Relaxed crystal structures

Cs3Te22 (I4/m), relaxed in r2SCAN:
{"group": "I4/m", "cell": {"a": 9.646, "c": 21.044}, "sites": [["Cs", "2a", 0, 0, 0], ["Cs", "4e", 0, 0, 0.3253], ["Te", "4c", 0, 0.5, 0], ["Te", "8h", 0.307, 0.4003, 0], ["Te", "16i", 0.1022, 0.2968, 0.1898], ["Te", "16i", 0.137, 0.7143, 0.1162]]}
